Relaxed structures: Pmc21 AlGaN2(100) [wurtzite (11-20)] on Cmc21 Si2N2O(110)

1 cell of AlGaN2(100) on 1 of Si2N2O(110), with [001] along [001]; the film is strained by −4.0% and −4.7% in the plane and +3.3% along its normal. The learned potential PET-MAD placed the film on the substrate, for up to three pairs of terminations. DFT then relaxed up to 6 Å on each side of the interface, with the rest of the substrate held and the rest of the film rigid, and the same atoms of each slab alone.

The interface (12 Al, 12 Ga, 40 N, 8 O and 16 Si atoms), relaxed in r2SCAN+rVV10:
88
Lattice="4.8488 0 0 0 5.2174 0 0 0 50.4" pbc="T T F"
N 0.728 2.259 7.02
Si 2.231 2.621 7.436
O 2.815 4.103 7.547
N 3.181 1.462 8.179
Si 0.028 1.683 8.42
Si 2.426 0.007 8.699
N 0.745 0.19 8.988
O 0.22 2.77 9.655
Si 4.846 4.314 10.105
N 3.168 4.71 10.164
N 0.747 4.506 11.644
Si 2.42 4.879 11.707
O 2.679 1.174 12.238
N 3.174 3.775 12.798
Si 4.848 4.005 13.114
Si 2.423 2.328 13.352
N 0.749 2.558 13.668
O 0.255 5.16 14.229
Si 4.848 1.455 14.764
N 3.174 1.84 14.829
N 0.749 1.605 16.306
Si 2.423 1.991 16.371
O 2.679 3.503 16.906
N 3.174 0.887 17.467
Si 4.848 1.118 17.783
Si 2.423 4.658 18.021
N 0.749 4.888 18.337
O 0.255 2.272 18.897
Si 4.839 3.783 19.427
N 3.16 4.12 19.473
N 0.722 4.003 20.993
Si 2.418 4.352 21.001
O 2.68 0.697 21.333
N 3.146 3.26 22.127
Si 4.83 3.406 22.425
Si 2.417 1.73 22.564
N 0.703 1.893 22.802
O 0.294 4.428 23.801
N 3.117 1.078 23.949
Si 4.783 0.896 24.002
N 0.539 1.575 25.475
Al 2.428 1.716 25.57
N 2.963 3.429 25.581
Al 4.754 3.41 25.57
N 0.486 4.188 27.148
Ga 2.409 4.248 27.145
Ga 4.796 0.798 27.192
N 2.892 0.883 27.181
N 0.545 1.666 28.778
Al 2.396 1.676 28.795
N 2.967 3.428 28.808
Al 4.811 3.421 28.788
Ga 4.812 0.833 30.415
N 2.898 0.891 30.415
N 0.474 4.21 30.407
Ga 2.389 4.267 30.415
N 0.546 1.677 32.036
Al 2.394 1.671 32.036
N 2.968 3.428 32.036
Al 4.816 3.433 32.036
Ga 4.811 0.837 33.659
N 2.897 0.885 33.659
N 0.471 4.219 33.659
Ga 2.387 4.267 33.659
N 0.546 1.677 35.281
Al 2.394 1.671 35.282
N 2.968 3.428 35.282
Al 4.816 3.433 35.281
Ga 4.811 0.837 36.904
N 2.897 0.885 36.905
N 0.471 4.219 36.904
Ga 2.387 4.267 36.905
N 0.539 1.679 38.521
Al 2.389 1.671 38.522
N 2.962 3.424 38.521
Al 4.812 3.431 38.522
Ga 4.809 0.829 40.127
Ga 2.384 4.274 40.128
N 2.894 0.898 40.151
N 0.469 4.205 40.15
N 0.544 1.672 41.762
Al 2.39 1.688 41.791
N 2.968 3.43 41.762
Al 4.812 3.414 41.791
Ga 4.696 0.691 43.226
Ga 2.272 4.411 43.226
N 2.895 0.927 43.408
N 0.469 4.174 43.407

The strained slab of Pmc21 AlGaN2(100) [wurtzite (11-20)] alone (12 Al, 12 Ga and 24 N atoms), relaxed in r2SCAN+rVV10:
48
Lattice="4.8488 0 0 0 5.2174 0 0 0 32" pbc="T T F"
N 0.543 1.633 7.028
N 2.968 3.474 7.028
Al 2.301 1.819 7.249
Al 4.726 3.288 7.249
Ga 4.827 0.828 8.67
N 2.909 0.898 8.726
N 0.485 4.209 8.726
Ga 2.402 4.279 8.67
N 0.543 1.669 10.33
N 2.967 3.439 10.33
Al 2.392 1.681 10.352
Al 4.816 3.426 10.352
Ga 4.815 0.838 11.958
N 2.901 0.893 11.965
N 0.475 4.215 11.965
Ga 2.39 4.269 11.958
N 0.545 1.679 13.583
Al 2.393 1.672 13.584
N 2.967 3.43 13.584
Al 4.815 3.435 13.583
Ga 4.811 0.839 15.206
N 2.896 0.887 15.207
N 0.471 4.221 15.206
Ga 2.386 4.269 15.207
N 0.545 1.679 16.829
Al 2.393 1.672 16.829
N 2.967 3.43 16.83
Al 4.815 3.435 16.829
Ga 4.811 0.839 18.452
N 2.896 0.887 18.452
N 0.471 4.221 18.452
Ga 2.386 4.269 18.453
N 0.539 1.681 20.068
Al 2.388 1.673 20.07
N 2.962 3.426 20.068
Al 4.811 3.433 20.069
Ga 4.809 0.831 21.675
N 2.893 0.9 21.698
N 0.468 4.207 21.698
Ga 2.384 4.276 21.675
N 0.544 1.674 23.309
Al 2.389 1.69 23.338
N 2.967 3.432 23.309
Al 4.812 3.416 23.338
Ga 4.695 0.693 24.773
Ga 2.271 4.413 24.773
N 2.894 0.929 24.956
N 0.468 4.176 24.955

The interface (12 Al, 12 Ga, 40 N, 8 O and 16 Si atoms), relaxed in r2SCAN+rVV10:
88
Lattice="4.8488 0 0 0 5.2174 0 0 0 50.4" pbc="T T F"
N 0.728 2.259 6.963
Si 2.231 2.621 7.38
O 2.815 4.103 7.49
N 3.181 1.462 8.122
Si 0.028 1.683 8.363
Si 2.426 0.007 8.642
N 0.745 0.19 8.931
O 0.22 2.77 9.597
Si 4.846 4.314 10.048
N 3.168 4.71 10.107
N 0.747 4.506 11.587
Si 2.42 4.879 11.65
O 2.679 1.174 12.181
N 3.174 3.775 12.741
Si 4.848 4.005 13.057
Si 2.423 2.328 13.295
N 0.749 2.558 13.611
O 0.255 5.16 14.172
Si 4.848 1.455 14.707
N 3.174 1.84 14.772
N 0.749 1.605 16.249
Si 2.423 1.991 16.314
O 2.679 3.503 16.849
N 3.174 0.887 17.41
Si 4.848 1.118 17.726
Si 2.423 4.658 17.964
N 0.749 4.888 18.28
O 0.255 2.272 18.84
Si 4.841 3.783 19.373
N 3.163 4.129 19.421
N 0.728 3.992 20.933
Si 2.418 4.361 20.95
O 2.66 0.71 21.289
N 3.152 3.275 22.082
Si 4.837 3.432 22.383
Si 2.415 1.75 22.521
N 0.715 1.932 22.81
O 0.32 4.48 23.693
N 3.127 1.085 23.892
Si 4.789 0.897 23.967
N 0.483 1.48 25.521
Ga 2.418 1.659 25.568
Ga 4.732 3.37 25.63
N 2.901 3.455 25.659
Al 4.801 0.75 27.208
N 2.962 0.779 27.198
N 0.552 4.226 27.185
Al 2.401 4.24 27.2
N 0.472 1.56 28.806
Ga 2.391 1.631 28.815
Ga 4.8 3.401 28.827
N 2.892 3.47 28.847
N 2.963 0.79 30.444
Al 4.811 0.79 30.443
N 0.539 4.253 30.44
Al 2.387 4.253 30.452
N 0.467 1.579 32.066
Ga 2.382 1.627 32.066
Ga 4.807 3.415 32.066
N 2.893 3.463 32.066
N 2.964 0.788 33.689
Al 4.812 0.793 33.688
Al 2.39 4.248 33.689
N 0.542 4.255 33.688
N 0.467 1.579 35.311
Ga 2.382 1.627 35.312
Ga 4.807 3.415 35.311
N 2.893 3.463 35.312
N 2.964 0.788 36.935
Al 4.812 0.793 36.934
Al 2.39 4.248 36.934
N 0.542 4.255 36.934
N 0.474 1.575 38.551
Ga 2.389 1.63 38.556
Ga 4.814 3.412 38.555
N 2.899 3.468 38.551
N 2.959 0.793 40.182
Al 4.811 0.786 40.158
N 0.536 4.248 40.182
Al 2.388 4.255 40.159
N 0.482 1.576 41.782
Ga 2.398 1.634 41.837
Ga 4.822 3.407 41.838
N 2.907 3.466 41.784
Al 4.724 0.649 43.246
Al 2.301 4.392 43.248
N 2.967 0.826 43.473
N 0.543 4.215 43.474

The strained slab of Pmc21 AlGaN2(100) [wurtzite (11-20)] alone (12 Al, 12 Ga and 24 N atoms), relaxed in r2SCAN+rVV10:
48
Lattice="4.8488 0 0 0 5.2174 0 0 0 32" pbc="T T F"
N 0.48 1.544 7.039
N 2.904 3.49 7.039
Ga 2.291 1.751 7.198
Ga 4.715 3.283 7.198
N 2.978 0.784 8.684
Al 4.822 0.777 8.652
N 0.554 4.25 8.684
Al 2.397 4.257 8.652
N 0.474 1.562 10.301
Ga 2.388 1.63 10.313
Ga 4.812 3.405 10.313
N 2.898 3.472 10.301
N 2.972 0.784 11.928
Al 4.82 0.788 11.925
Al 2.396 4.247 11.925
N 0.548 4.251 11.928
N 0.477 1.576 13.547
Ga 2.392 1.624 13.547
Ga 4.817 3.412 13.547
N 2.902 3.459 13.547
N 2.973 0.785 15.17
Al 4.821 0.79 15.169
Al 2.399 4.245 15.17
N 0.551 4.251 15.169
N 0.477 1.576 16.792
Ga 2.392 1.624 16.793
Ga 4.817 3.412 16.792
N 2.902 3.459 16.793
N 2.973 0.785 18.416
Al 4.821 0.79 18.415
Al 2.399 4.245 18.416
N 0.551 4.251 18.415
N 0.483 1.571 20.032
Ga 2.398 1.627 20.037
Ga 4.823 3.409 20.036
N 2.909 3.464 20.032
Al 4.82 0.783 21.639
Al 2.397 4.251 21.64
N 2.969 0.79 21.663
N 0.546 4.244 21.663
N 0.491 1.572 23.264
Ga 2.407 1.631 23.318
Ga 4.831 3.403 23.319
N 2.916 3.462 23.265
Al 4.733 0.645 24.727
Al 2.31 4.389 24.729
N 2.976 0.823 24.954
N 0.552 4.212 24.955
